Relaxed structures from a DFT study of an adlayer of Cp on Mo(111)

They can include metastable forms and reference structures, such as a clean host or a free molecule. Learned potentials proposed many of the starting structures, and made any amorphous part.

A slab (C40H40Mo108), relaxed in rev-vdW-DF2 with the first 54 atoms held:
188
Lattice="13.3588 0 0 -6.6794 11.5691 0 0 0 27.5" pbc="T T F"
Mo 0 2.571 6
Mo 4.453 2.571 6
Mo 8.906 2.571 6
Mo -2.226 6.427 6
Mo 2.227 6.427 6
Mo 6.679 6.427 6
Mo -4.453 10.284 6
Mo 0 10.284 6
Mo 4.453 10.284 6
Mo 2.227 1.286 6.909
Mo 6.679 1.286 6.909
Mo 11.132 1.286 6.909
Mo 0 5.142 6.909
Mo 4.453 5.142 6.909
Mo 8.906 5.142 6.909
Mo -2.226 8.998 6.909
Mo 2.226 8.998 6.909
Mo 6.679 8.998 6.909
Mo 0 0 7.818
Mo 4.453 0 7.818
Mo 8.906 0 7.818
Mo -2.227 3.856 7.818
Mo 2.226 3.856 7.818
Mo 6.679 3.856 7.818
Mo -4.453 7.713 7.818
Mo 0 7.713 7.818
Mo 4.453 7.713 7.818
Mo 0 2.571 8.727
Mo 4.453 2.571 8.727
Mo 8.906 2.571 8.727
Mo -2.226 6.427 8.727
Mo 2.227 6.427 8.727
Mo 6.679 6.427 8.727
Mo -4.453 10.284 8.727
Mo 0 10.284 8.727
Mo 4.453 10.284 8.727
Mo 2.227 1.286 9.636
Mo 6.679 1.286 9.636
Mo 11.132 1.286 9.636
Mo 0 5.142 9.636
Mo 4.453 5.142 9.636
Mo 8.906 5.142 9.636
Mo -2.226 8.998 9.636
Mo 2.226 8.998 9.636
Mo 6.679 8.998 9.636
Mo 0 0 10.545
Mo 4.453 0 10.545
Mo 8.906 0 10.545
Mo -2.227 3.856 10.545
Mo 2.226 3.856 10.545
Mo 6.679 3.856 10.545
Mo -4.453 7.713 10.545
Mo 0 7.713 10.545
Mo 4.453 7.713 10.545
Mo 0.004 2.581 11.466
Mo 4.453 2.563 11.477
Mo 8.904 2.568 11.464
Mo -2.219 6.429 11.473
Mo 2.221 6.426 11.464
Mo 6.68 6.422 11.457
Mo -4.442 10.286 11.476
Mo -0.011 10.283 11.486
Mo 4.452 10.289 11.466
Mo 4.462 5.136 12.326
Mo 2.233 1.281 12.382
Mo 6.677 1.271 12.396
Mo 11.136 1.291 12.374
Mo 8.915 5.139 12.374
Mo 0.002 5.153 12.368
Mo -2.21 8.999 12.402
Mo 2.223 8.995 12.351
Mo 6.681 9 12.381
Mo -4.442 7.71 13.248
Mo 0.012 0.012 13.269
Mo -2.211 3.876 13.297
Mo 2.227 3.868 13.287
Mo 6.676 3.852 13.285
Mo 0.008 7.706 13.313
Mo 4.44 7.713 13.262
Mo -2.234 11.551 13.348
Mo 2.222 11.555 13.285
Mo 8.899 2.558 14.142
Mo 0.002 2.578 14.161
Mo 4.471 2.584 14.172
Mo -2.191 6.423 14.209
Mo 2.21 6.416 14.168
Mo 6.669 6.421 14.162
Mo -4.451 10.278 14.201
Mo -0.013 10.28 14.227
Mo 4.475 10.294 14.169
Mo 2.192 1.28 15.049
Mo 6.677 1.296 15.049
Mo 11.154 1.31 14.996
Mo 8.889 5.093 15.029
Mo 4.495 5.171 15.03
Mo 2.244 8.982 15.037
Mo 6.648 9.014 15
Mo -2.204 8.983 15.117
Mo -0.01 5.146 15.156
Mo 2.252 3.893 15.783
Mo 4.481 7.653 15.795
Mo 8.879 7.656 15.786
Mo 13.321 0.037 15.891
Mo 11.088 3.849 15.853
Mo 6.764 3.905 15.86
Mo 0.028 7.708 15.927
Mo 2.281 11.54 15.892
Mo 4.375 0.169 15.993
H 7.795 2.51 16.956
H 10.076 2.543 17.05
H 2.156 8.73 17.116
H 1.081 2.648 17.176
H 3.567 2.903 17.314
C 4.025 5.685 17.285
C 2.251 9.825 17.315
H 12.1 1.045 17.373
H 3 5.246 17.365
C 3.824 1.865 17.546
H -1.176 3.287 17.453
C -3.254 8.32 17.542
H -2.308 8.878 17.488
H 0.094 10.267 17.471
C 8.151 3.354 17.647
C 0.915 3.657 17.628
C -0.474 4.167 17.569
H -4.758 9.974 17.581
H 6.336 10.015 17.558
C 9.626 3.395 17.676
H -2.67 6.135 17.698
C -3.428 6.907 17.722
H -1.103 7.063 17.654
C -4.54 8.924 17.673
H 4.429 10.172 17.679
C 3.414 10.537 17.73
C 1.105 10.601 17.65
C 5.16 1.431 17.823
H 6.052 2.041 17.799
H 1.478 6.522 17.774
C 2.931 0.817 17.899
H 1.844 0.874 17.941
H 5.222 3.868 17.881
C 5.125 4.952 17.916
C 8.551 6.652 17.911
C 4.073 7.021 17.925
C 7.865 7.9 17.884
H 3.221 7.695 17.972
H 6.803 8.036 18.032
C 12.853 0.648 18.101
H 8.115 5.675 18.074
C 8.244 0.245 18.213
C -0.378 7.715 18.181
C 9.667 0.207 18.26
C 6.544 10.838 18.263
C 5.069 0.138 18.407
C 0.987 7.303 18.359
C -2.961 11.327 18.425
H 7.648 1.046 18.63
H 10.305 0.966 18.699
C -0.641 4.866 18.826
C 1.476 4.031 18.87
C 5.719 5.768 18.892
C 5.069 7.009 18.915
H -3.346 10.433 18.894
H -0.811 11.138 18.861
C 7.717 3.435 19.002
C 9.991 3.514 19.046
H 2.471 3.767 19.229
H -1.536 5.381 19.16
C -0.241 1.304 19.332
C -0.737 8.493 19.33
H 6.693 3.373 19.362
H 10.998 3.482 19.447
H 6.552 5.499 19.533
C 1.455 7.878 19.546
H -1.713 8.92 19.543
H -0.412 2.352 19.552
C 0.529 4.793 19.576
H 5.282 7.834 19.596
C 7.06 10.68 19.559
C 8.834 3.594 19.832
H 2.448 7.757 19.974
H 7.462 9.76 19.98
C 0.392 8.606 20.137
C 0.301 0.362 20.214
H 0.684 5.267 20.544
H 8.81 3.716 20.915
H 0.458 9.184 21.059
H 0.65 0.57 21.225

A slab (C40H40Mo108), relaxed in rev-vdW-DF2 with the first 54 atoms held:
188
Lattice="13.3588 0 0 -6.6794 11.5691 0 0 0 27.5" pbc="T T F"
Mo 0 2.571 6
Mo 4.453 2.571 6
Mo 8.906 2.571 6
Mo -2.226 6.427 6
Mo 2.227 6.427 6
Mo 6.679 6.427 6
Mo -4.453 10.284 6
Mo 0 10.284 6
Mo 4.453 10.284 6
Mo 2.227 1.286 6.909
Mo 6.679 1.286 6.909
Mo 11.132 1.286 6.909
Mo 0 5.142 6.909
Mo 4.453 5.142 6.909
Mo 8.906 5.142 6.909
Mo -2.226 8.998 6.909
Mo 2.226 8.998 6.909
Mo 6.679 8.998 6.909
Mo 0 0 7.818
Mo 4.453 0 7.818
Mo 8.906 0 7.818
Mo -2.227 3.856 7.818
Mo 2.226 3.856 7.818
Mo 6.679 3.856 7.818
Mo -4.453 7.713 7.818
Mo 0 7.713 7.818
Mo 4.453 7.713 7.818
Mo 0 2.571 8.727
Mo 4.453 2.571 8.727
Mo 8.906 2.571 8.727
Mo -2.226 6.427 8.727
Mo 2.227 6.427 8.727
Mo 6.679 6.427 8.727
Mo -4.453 10.284 8.727
Mo 0 10.284 8.727
Mo 4.453 10.284 8.727
Mo 2.227 1.286 9.636
Mo 6.679 1.286 9.636
Mo 11.132 1.286 9.636
Mo 0 5.142 9.636
Mo 4.453 5.142 9.636
Mo 8.906 5.142 9.636
Mo -2.226 8.998 9.636
Mo 2.226 8.998 9.636
Mo 6.679 8.998 9.636
Mo 0 0 10.545
Mo 4.453 0 10.545
Mo 8.906 0 10.545
Mo -2.227 3.856 10.545
Mo 2.226 3.856 10.545
Mo 6.679 3.856 10.545
Mo -4.453 7.713 10.545
Mo 0 7.713 10.545
Mo 4.453 7.713 10.545
Mo -0.007 2.569 11.462
Mo 4.45 2.569 11.46
Mo 8.909 2.571 11.46
Mo -2.219 6.428 11.477
Mo 2.219 6.434 11.472
Mo 6.675 6.433 11.465
Mo -4.439 10.279 11.479
Mo -0.001 10.28 11.477
Mo 4.442 10.281 11.463
Mo 2.228 1.279 12.375
Mo 6.673 1.271 12.381
Mo 11.135 1.276 12.377
Mo 0.004 5.139 12.353
Mo 4.435 5.15 12.354
Mo 8.918 5.158 12.382
Mo -2.212 8.989 12.398
Mo 2.215 8.983 12.364
Mo 6.685 8.997 12.379
Mo 6.671 3.858 13.222
Mo 4.487 0.005 13.316
Mo -2.211 3.869 13.295
Mo 2.204 3.857 13.272
Mo -4.433 7.703 13.303
Mo -0.001 7.711 13.324
Mo 4.427 7.737 13.301
Mo 2.206 11.559 13.294
Mo 6.67 11.555 13.254
Mo 8.882 2.579 14.111
Mo 6.697 6.47 14.143
Mo 0.025 2.578 14.174
Mo 4.437 2.551 14.155
Mo -2.221 6.413 14.208
Mo 2.213 6.424 14.217
Mo -4.453 10.259 14.192
Mo 0.01 10.313 14.215
Mo 4.464 10.25 14.178
Mo 2.214 1.29 15.003
Mo 11.118 1.291 15.034
Mo 4.376 5.171 14.986
Mo 0.044 5.131 15.106
Mo 8.902 5.156 15.13
Mo -2.236 8.983 15.097
Mo 2.212 9.005 15.101
Mo 6.726 8.996 15.054
Mo 6.716 1.346 15.208
Mo 6.582 3.949 15.647
Mo 8.94 0.038 15.818
Mo 11.095 3.825 15.786
Mo 6.607 11.566 15.802
Mo 4.413 0.009 15.917
Mo 2.337 3.745 15.903
Mo 4.584 7.609 15.931
Mo -0.05 7.661 15.859
Mo 8.9 7.651 15.964
H 2.812 8.869 16.942
H 0.658 4.958 17.122
C 9.535 1.974 17.153
H 3.997 2.859 17.238
H 0.925 1.016 17.282
C 8.143 1.451 17.325
C 7.223 2.608 17.321
C 9.471 3.465 17.255
C 8.035 3.847 17.279
C 2.402 9.906 17.301
H -0.75 2.974 17.413
H 5.495 4.963 17.385
C -0.076 5.787 17.375
C 5.238 6.03 17.454
H 7.236 7.025 17.493
H -1.751 9.026 17.519
H -4.326 10.014 17.461
H 4.483 10.792 17.483
C 6.156 7.123 17.581
C -2.077 10.07 17.613
H 1.286 2.98 17.68
C -3.42 10.57 17.673
H 10.302 1.538 17.793
H 1.563 7.278 17.774
C -0.052 0.898 17.852
C 3.489 10.685 17.907
C 3.317 0.366 18.049
H 6.391 2.585 18.028
C 3.487 3.428 18.034
H 7.741 4.66 17.954
C 3.969 6.471 17.955
C 0.546 6.95 17.998
H -3.07 7.969 17.966
H -0.135 11.105 18.039
C -1.206 11.151 17.957
C -0.748 2.144 18.128
H -1.791 4.56 18.146
H 3.076 5.866 18.055
C 5.452 8.225 18.131
C 4.679 0.703 18.244
H 8.007 0.75 18.16
C 2.063 3.596 18.18
H 9.978 3.775 18.184
C -1.175 5.447 18.24
H 0.478 9.277 18.234
H 2.483 1.015 18.289
H 9.677 5.501 18.254
C -4.059 7.673 18.331
C 4.118 7.808 18.377
H 5.881 9.186 18.394
C 1.416 9.793 18.354
H 5.028 1.644 18.639
C 9.11 6.299 18.698
H 3.351 8.391 18.879
C -0.023 0.182 19.111
C 4.079 3.854 19.234
C -0.187 7.266 19.16
C 3.122 11.021 19.209
C -1.244 6.345 19.299
C -4.802 8.443 19.307
H -6.199 10.806 19.293
C -1.191 2.132 19.437
H -4.803 9.522 19.406
H 5.147 3.892 19.452
C 1.82 4.132 19.474
C 1.84 10.47 19.482
C 8.228 6.228 19.772
H 10.411 0.018 19.906
H 11.593 2.911 19.937
H 0.84 4.372 19.88
H 0.045 8.064 19.862
C 12.63 0.919 20.045
C 3.055 4.279 20.113
H -1.987 6.347 20.094
C 7.895 7.561 20.15
H 7.879 5.319 20.262
H 1.276 10.591 20.407
H 7.23 7.843 20.966
H 12.456 0.629 21.081
H 3.212 4.709 21.101

A slab (C40H40Mo108), relaxed in rev-vdW-DF2 with the first 54 atoms held:
188
Lattice="13.3588 0 0 -6.6794 11.5691 0 0 0 27.5" pbc="T T F"
Mo 0 2.571 6
Mo 4.453 2.571 6
Mo 8.906 2.571 6
Mo -2.226 6.427 6
Mo 2.227 6.427 6
Mo 6.679 6.427 6
Mo -4.453 10.284 6
Mo 0 10.284 6
Mo 4.453 10.284 6
Mo 2.227 1.286 6.909
Mo 6.679 1.286 6.909
Mo 11.132 1.286 6.909
Mo 0 5.142 6.909
Mo 4.453 5.142 6.909
Mo 8.906 5.142 6.909
Mo -2.226 8.998 6.909
Mo 2.226 8.998 6.909
Mo 6.679 8.998 6.909
Mo 0 0 7.818
Mo 4.453 0 7.818
Mo 8.906 0 7.818
Mo -2.227 3.856 7.818
Mo 2.226 3.856 7.818
Mo 6.679 3.856 7.818
Mo -4.453 7.713 7.818
Mo 0 7.713 7.818
Mo 4.453 7.713 7.818
Mo 0 2.571 8.727
Mo 4.453 2.571 8.727
Mo 8.906 2.571 8.727
Mo -2.226 6.427 8.727
Mo 2.227 6.427 8.727
Mo 6.679 6.427 8.727
Mo -4.453 10.284 8.727
Mo 0 10.284 8.727
Mo 4.453 10.284 8.727
Mo 2.227 1.286 9.636
Mo 6.679 1.286 9.636
Mo 11.132 1.286 9.636
Mo 0 5.142 9.636
Mo 4.453 5.142 9.636
Mo 8.906 5.142 9.636
Mo -2.226 8.998 9.636
Mo 2.226 8.998 9.636
Mo 6.679 8.998 9.636
Mo 0 0 10.545
Mo 4.453 0 10.545
Mo 8.906 0 10.545
Mo -2.227 3.856 10.545
Mo 2.226 3.856 10.545
Mo 6.679 3.856 10.545
Mo -4.453 7.713 10.545
Mo 0 7.713 10.545
Mo 4.453 7.713 10.545
Mo -0.006 2.57 11.476
Mo 4.444 2.571 11.461
Mo 8.911 2.566 11.465
Mo -2.22 6.426 11.469
Mo 2.224 6.431 11.477
Mo 6.673 6.434 11.464
Mo -4.461 10.287 11.468
Mo 0.003 10.28 11.466
Mo 4.453 10.281 11.473
Mo 2.232 8.988 12.345
Mo 2.209 1.294 12.372
Mo 6.686 1.287 12.379
Mo 11.135 1.269 12.369
Mo 0.007 5.142 12.399
Mo 4.445 5.138 12.383
Mo 8.911 5.132 12.371
Mo -2.218 8.993 12.374
Mo 6.679 9.01 12.365
Mo 6.668 3.851 13.248
Mo 4.441 0.009 13.25
Mo 13.35 0.004 13.317
Mo 11.134 3.841 13.29
Mo 2.217 3.852 13.276
Mo -4.459 7.725 13.256
Mo 0.017 7.722 13.319
Mo 4.443 7.719 13.309
Mo 2.24 11.559 13.282
Mo 6.68 6.416 14.15
Mo 0.002 2.569 14.2
Mo 4.447 2.576 14.177
Mo 8.901 2.575 14.181
Mo -2.213 6.412 14.155
Mo 2.231 6.441 14.216
Mo -4.464 10.308 14.172
Mo 0.004 10.285 14.159
Mo 4.454 10.26 14.211
Mo 6.708 1.315 15.024
Mo 4.474 5.091 15.037
Mo 8.877 5.138 14.984
Mo -2.211 8.976 15.028
Mo 2.183 1.31 15.089
Mo 11.138 1.257 15.072
Mo -0.002 5.17 15.064
Mo 2.219 9.002 15.075
Mo 6.699 9.043 15.066
Mo 4.437 0.006 15.799
Mo -4.364 7.687 15.763
Mo 2.127 11.543 15.821
Mo 6.692 3.839 15.887
Mo 11.138 3.815 15.902
Mo 2.203 3.916 15.869
Mo 4.621 7.627 15.923
Mo -0.106 7.782 15.911
Mo 6.654 11.527 15.954
H -3.514 6.328 16.996
H 2.924 8.931 16.955
H 11.494 1.043 17.194
H 7.026 6.28 17.225
H -1.123 6.483 17.273
H 7.041 9.016 17.332
C 2.034 9.591 17.266
H -4.373 10.151 17.346
H 2.175 1.311 17.422
C 11.387 2.147 17.358
C 6.168 8.338 17.444
C 3.079 0.681 17.477
H 8.104 4.315 17.468
H 2.259 6.023 17.478
C 6.187 6.912 17.502
C -3.545 10.82 17.539
H 0.174 2.841 17.569
H 3.613 3.705 17.575
C -3.173 7.265 17.584
C -0.889 3.038 17.671
C 4.381 1.177 17.807
H 7.307 1.739 17.764
H 9.19 2.312 17.773
C 10.168 2.772 17.78
C -1.734 7.226 17.843
H 3.32 11.38 17.821
H 4.682 2.209 17.91
C -2.215 10.445 17.856
C 5.227 0.064 18.022
C 4.936 6.472 18.007
C 4.917 8.777 17.976
H -1.841 9.441 17.998
C 2.361 10.843 17.953
C 2.636 3.871 18.086
C 7.249 3.977 18.114
C 2.008 5.181 18.126
H 0.863 7.854 18.055
C 1.052 8.936 18.091
H 4.654 9.813 18.15
C -1.459 4.212 18.204
H 4.667 5.446 18.236
H 6.272 0.086 18.299
H 0.501 0.894 18.335
C 10.488 4.062 18.265
C 4.165 7.628 18.317
C 7.048 2.573 18.419
H -0.892 5.046 18.587
C 6.652 11.544 18.635
H 9.795 4.779 18.699
C -3.812 7.62 18.82
H 3.183 7.624 18.779
H 8.476 7.733 18.985
C 1.607 10.891 19.147
C -1.561 7.535 19.205
C 0.805 9.742 19.222
H -4.954 10.194 19.179
H 11.346 0.906 19.279
C 2.275 3.192 19.293
C 6.964 4.692 19.336
C 1.295 5.253 19.33
C 12.088 0.124 19.395
C -5.976 10.507 19.352
H 7.076 5.76 19.496
H 2.588 2.192 19.585
C 6.549 2.476 19.713
H 0.742 6.116 19.692
H -0.622 7.573 19.748
C -2.82 7.817 19.782
H 8.332 0.124 19.882
C 1.451 4.035 20.035
H 0.111 9.529 20.032
H 6.24 1.561 20.216
C 6.514 3.784 20.28
C 6.594 10.007 20.369
C 5.372 10.747 20.401
H -2.987 8.135 20.811
H 0.98 3.785 20.984
H 6.868 9.198 21.047
H 4.553 10.602 21.105
H 6.179 4.028 21.286

A slab (C45H45Mo108), relaxed in rev-vdW-DF2 with the first 54 atoms held:
198
Lattice="13.3588 0 0 -6.6794 11.5691 0 0 0 27.5" pbc="T T F"
Mo 0 2.571 6
Mo 4.453 2.571 6
Mo 8.906 2.571 6
Mo -2.226 6.427 6
Mo 2.227 6.427 6
Mo 6.679 6.427 6
Mo -4.453 10.284 6
Mo 0 10.284 6
Mo 4.453 10.284 6
Mo 2.227 1.286 6.909
Mo 6.679 1.286 6.909
Mo 11.132 1.286 6.909
Mo 0 5.142 6.909
Mo 4.453 5.142 6.909
Mo 8.906 5.142 6.909
Mo -2.226 8.998 6.909
Mo 2.226 8.998 6.909
Mo 6.679 8.998 6.909
Mo 0 0 7.818
Mo 4.453 0 7.818
Mo 8.906 0 7.818
Mo -2.227 3.856 7.818
Mo 2.226 3.856 7.818
Mo 6.679 3.856 7.818
Mo -4.453 7.713 7.818
Mo 0 7.713 7.818
Mo 4.453 7.713 7.818
Mo 0 2.571 8.727
Mo 4.453 2.571 8.727
Mo 8.906 2.571 8.727
Mo -2.226 6.427 8.727
Mo 2.227 6.427 8.727
Mo 6.679 6.427 8.727
Mo -4.453 10.284 8.727
Mo 0 10.284 8.727
Mo 4.453 10.284 8.727
Mo 2.227 1.286 9.636
Mo 6.679 1.286 9.636
Mo 11.132 1.286 9.636
Mo 0 5.142 9.636
Mo 4.453 5.142 9.636
Mo 8.906 5.142 9.636
Mo -2.226 8.998 9.636
Mo 2.226 8.998 9.636
Mo 6.679 8.998 9.636
Mo 0 0 10.545
Mo 4.453 0 10.545
Mo 8.906 0 10.545
Mo -2.227 3.856 10.545
Mo 2.226 3.856 10.545
Mo 6.679 3.856 10.545
Mo -4.453 7.713 10.545
Mo 0 7.713 10.545
Mo 4.453 7.713 10.545
Mo -0.011 2.564 11.461
Mo 4.45 2.566 11.452
Mo 8.911 2.573 11.472
Mo -2.227 6.422 11.48
Mo 2.22 6.444 11.46
Mo 6.68 6.434 11.467
Mo -4.441 10.278 11.482
Mo -0.001 10.282 11.477
Mo 4.446 10.283 11.469
Mo 0.009 5.151 12.343
Mo 4.43 5.155 12.34
Mo 2.225 1.272 12.373
Mo 6.669 1.271 12.385
Mo 11.143 1.276 12.385
Mo 8.924 5.154 12.383
Mo -2.217 8.98 12.37
Mo 2.216 8.988 12.377
Mo 6.7 8.995 12.386
Mo 2.2 3.867 13.236
Mo 6.665 3.86 13.225
Mo 4.477 0.001 13.308
Mo -2.207 3.858 13.322
Mo -4.427 7.699 13.311
Mo -0.012 7.71 13.305
Mo 4.435 7.744 13.291
Mo 2.217 11.556 13.301
Mo 6.668 11.554 13.285
Mo 4.425 2.565 14.134
Mo 8.878 2.564 14.112
Mo 6.696 6.451 14.134
Mo 0.007 2.55 14.156
Mo -2.219 6.4 14.218
Mo 2.199 6.449 14.196
Mo -4.436 10.261 14.208
Mo 0.017 10.287 14.202
Mo 4.485 10.264 14.159
Mo 2.193 1.301 14.998
Mo 4.329 5.179 14.968
Mo 11.148 1.259 15.104
Mo 0.052 5.142 15.083
Mo 8.893 5.112 15.128
Mo -2.226 8.973 15.086
Mo 2.201 8.969 15.123
Mo 6.743 8.989 15.056
Mo 6.701 1.347 15.178
Mo 6.485 3.954 15.656
Mo 8.971 0.027 15.797
Mo -2.103 3.849 15.843
Mo 0.039 0.004 15.91
Mo 4.458 0.049 15.897
Mo 2.282 3.791 15.851
Mo 4.587 7.576 15.903
Mo 0.004 7.65 15.937
Mo 8.905 7.617 15.958
H 4.709 10.45 16.884
C 9.527 1.977 17.027
C 9.398 3.466 16.958
H 0.438 4.918 17.114
H -1.771 8.847 17.071
H 2.671 8.95 17.122
C 8.017 3.834 17.225
C 8.134 1.441 17.258
C 7.22 2.603 17.282
C -0.613 4.535 17.345
C -1.976 9.946 17.253
H 1.469 0.501 17.426
H -0.133 2.333 17.409
H 4.614 2.614 17.445
H 5.975 5.047 17.421
C 5.452 6.01 17.395
C 2.598 10.026 17.473
H 0.145 10.653 17.476
C 3.856 10.774 17.485
H 1.975 2.46 17.586
H 0.512 8.785 17.602
H -4.176 10.079 17.625
C -0.908 10.83 17.629
H 10.096 3.944 17.678
H 3.331 5.352 17.737
C 4.072 6.141 17.739
C 6.087 7.274 17.673
H 7.161 7.445 17.711
C -3.2 10.528 17.716
H 10.248 1.689 17.791
C -0.741 3.147 17.775
H 9.589 5.549 17.82
H 7.17 9.596 17.803
H 7.803 4.63 17.934
H -2.92 7.932 17.864
H 6.422 2.6 18.024
C 2.576 3.281 18.042
H 8.008 0.762 18.108
H 1.64 6.369 18.113
C 0.666 0.236 18.166
C 4.011 3.145 18.169
C 3.869 7.449 18.229
C 0.029 7.957 18.191
C 5.097 8.133 18.208
C 3.79 0.187 18.333
C 5.195 0.358 18.294
C -1.387 5.301 18.302
H -1.551 6.368 18.258
C -3.885 7.679 18.305
C 9.093 6.307 18.396
C 7.031 10.442 18.477
H 5.243 9.138 18.567
C 0.922 6.924 18.707
H 2.954 7.815 18.676
H 3.091 0.86 18.816
H 5.73 1.162 18.782
C 2.054 10.2 18.812
C 4 11.383 18.75
C -1.481 3.134 18.979
H 11.54 0.397 19.061
C 2.116 3.944 19.235
H 1.137 9.775 19.212
C -1.869 4.448 19.293
C 0.609 0.956 19.416
C 4.396 3.748 19.358
C -0.761 8.379 19.353
H -1.509 9.161 19.385
H 1.08 4.168 19.466
C -4.39 8.324 19.483
C 2.891 11.039 19.544
H 0.859 1.997 19.567
H 11.655 2.257 19.577
C 8.318 6.134 19.554
H 5.417 3.867 19.726
H -4.243 9.362 19.762
C 6.69 10.363 19.829
H 7.886 5.201 19.919
C 3.225 4.235 20.017
C 0.643 6.713 20.039
H -2.491 4.756 20.131
C 8.254 7.382 20.22
C 0.203 0.076 20.408
C -0.397 7.614 20.434
H 6.381 9.466 20.359
H 2.709 11.366 20.567
H 1.111 5.973 20.683
H 3.215 4.77 20.966
H 7.731 7.572 21.157
H -0.847 7.669 21.424
H 0.036 0.333 21.453

A slab (C45H45Mo108), relaxed in rev-vdW-DF2 with the first 54 atoms held:
198
Lattice="13.3588 0 0 -6.6794 11.5691 0 0 0 27.5" pbc="T T F"
Mo 0 2.571 6
Mo 4.453 2.571 6
Mo 8.906 2.571 6
Mo -2.226 6.427 6
Mo 2.227 6.427 6
Mo 6.679 6.427 6
Mo -4.453 10.284 6
Mo 0 10.284 6
Mo 4.453 10.284 6
Mo 2.227 1.286 6.909
Mo 6.679 1.286 6.909
Mo 11.132 1.286 6.909
Mo 0 5.142 6.909
Mo 4.453 5.142 6.909
Mo 8.906 5.142 6.909
Mo -2.226 8.998 6.909
Mo 2.226 8.998 6.909
Mo 6.679 8.998 6.909
Mo 0 0 7.818
Mo 4.453 0 7.818
Mo 8.906 0 7.818
Mo -2.227 3.856 7.818
Mo 2.226 3.856 7.818
Mo 6.679 3.856 7.818
Mo -4.453 7.713 7.818
Mo 0 7.713 7.818
Mo 4.453 7.713 7.818
Mo 0 2.571 8.727
Mo 4.453 2.571 8.727
Mo 8.906 2.571 8.727
Mo -2.226 6.427 8.727
Mo 2.227 6.427 8.727
Mo 6.679 6.427 8.727
Mo -4.453 10.284 8.727
Mo 0 10.284 8.727
Mo 4.453 10.284 8.727
Mo 2.227 1.286 9.636
Mo 6.679 1.286 9.636
Mo 11.132 1.286 9.636
Mo 0 5.142 9.636
Mo 4.453 5.142 9.636
Mo 8.906 5.142 9.636
Mo -2.226 8.998 9.636
Mo 2.226 8.998 9.636
Mo 6.679 8.998 9.636
Mo 0 0 10.545
Mo 4.453 0 10.545
Mo 8.906 0 10.545
Mo -2.227 3.856 10.545
Mo 2.226 3.856 10.545
Mo 6.679 3.856 10.545
Mo -4.453 7.713 10.545
Mo 0 7.713 10.545
Mo 4.453 7.713 10.545
Mo -0.008 2.569 11.473
Mo 4.444 2.573 11.464
Mo 8.908 2.561 11.468
Mo -2.221 6.44 11.475
Mo 2.219 6.432 11.475
Mo 6.678 6.44 11.466
Mo -4.453 10.284 11.475
Mo 0.008 10.28 11.483
Mo 4.447 10.275 11.483
Mo 2.213 1.276 12.374
Mo 6.685 1.27 12.383
Mo 11.13 1.261 12.373
Mo -0.006 5.141 12.354
Mo 4.448 5.15 12.361
Mo 8.92 5.154 12.366
Mo -2.209 9.004 12.411
Mo 2.227 8.987 12.377
Mo 6.687 9 12.395
Mo 4.454 0 13.299
Mo -2.224 3.857 13.296
Mo 2.193 3.859 13.287
Mo 6.681 3.86 13.252
Mo -4.443 7.744 13.284
Mo 0.026 7.728 13.325
Mo 4.435 7.721 13.329
Mo 2.24 11.548 13.33
Mo 6.663 11.56 13.297
Mo 4.444 2.556 14.129
Mo 8.914 2.556 14.144
Mo 6.693 6.459 14.146
Mo -0.055 2.54 14.203
Mo -2.218 6.44 14.196
Mo 2.222 6.442 14.202
Mo 4.471 10.242 14.229
Mo -4.438 10.294 14.203
Mo 0.006 10.287 14.239
Mo 2.183 1.286 15.013
Mo 6.68 1.309 15.014
Mo -0.044 5.131 15.043
Mo 4.453 5.119 14.978
Mo 8.882 5.179 14.972
Mo 11.146 1.274 15.077
Mo -2.203 9.03 15.072
Mo 2.263 9.004 15.134
Mo 6.701 8.976 15.074
Mo 2.202 3.838 15.702
Mo 6.712 3.884 15.688
Mo 4.42 0.207 15.939
Mo 10.926 3.776 15.917
Mo 0.015 7.622 15.942
Mo -4.385 7.745 15.885
Mo -6.631 11.494 15.9
Mo 2.238 11.548 15.881
Mo 4.565 7.473 15.996
H -0.346 4.792 17.081
H 2.568 8.826 17.127
H 8.748 1.987 17.168
H 4.761 3.046 17.233
C -0.209 5.877 17.331
H 8.614 6.364 17.322
H -3.62 9.068 17.308
C 2.428 9.937 17.332
H -5.548 10.328 17.315
H 11.374 1.131 17.368
H 6.519 5.331 17.382
H 0.321 1.437 17.491
C 4.578 2.012 17.529
C 10.991 2.154 17.481
C 9.623 2.562 17.47
C 5.741 6.099 17.533
H -2.321 6.604 17.461
H 2.33 1.919 17.645
H 0.236 10.166 17.637
C 3.296 1.407 17.665
H 1.958 5.956 17.741
C -1.276 6.778 17.652
H 4.571 10.539 17.676
C 0.998 6.442 17.82
C 6.046 7.473 17.801
H 7.023 7.93 17.792
C 5.564 1.049 17.85
H 6.63 1.239 17.881
H 3.857 4.926 17.903
C 4.37 5.888 17.861
C 1.227 10.518 17.881
C 3.521 10.697 17.896
C 9.545 3.876 17.972
C 3.497 0.077 18.145
C -1.613 3.222 18.077
H 8.624 4.429 18.128
C -6.23 10.79 18.072
C 0.133 0.622 18.222
C 8.947 7.041 18.159
C -3.902 8.383 18.155
H -0.556 3.197 18.319
C -0.712 7.894 18.3
C -1.792 11.423 18.252
C 10.844 4.256 18.404
C 3.859 7.121 18.357
C 0.684 7.684 18.414
C 4.892 8.067 18.353
H -3.979 10.975 18.44
H -1.281 8.715 18.712
H -1.329 10.539 18.666
H 2.9 7.268 18.823
H 4.847 9.059 18.776
H -2.286 5.17 18.935
H 1.362 8.369 18.909
C 1.599 11.465 18.864
C 3 11.558 18.882
C 6.923 10.177 19.335
H 7.605 0.467 19.501
H 10.267 0.65 19.512
C -0.29 0.824 19.545
C 8.859 6.609 19.495
C -3.631 8.727 19.498
H 7.127 9.141 19.583
H 4.219 3.426 19.836
H 8.46 5.659 19.842
H -3.235 9.672 19.858
H -0.643 1.757 19.977
H 1.716 2.428 20.037
C 6.471 11.155 20.224
C -4.007 7.646 20.311
C 2.13 3.379 20.372
H 0.383 4.692 20.431
C 1.451 4.531 20.585
C 3.577 3.583 20.729
C 2.378 5.551 21.081
H 3.001 0.673 21.207
C 3.62 5.023 21.164
H 2.093 6.572 21.336
H 6.185 10.985 21.262
H -3.949 7.624 21.399
H -1.318 11.05 21.409
C 3.948 1.141 21.472
H 4.526 5.536 21.483
C 5.154 0.538 21.575
C 4.093 2.599 21.819
C 6.16 1.53 21.96
H 7.218 1.313 22.116
C 5.566 2.736 22.103
H 6.044 3.671 22.391
H 3.514 2.81 22.742
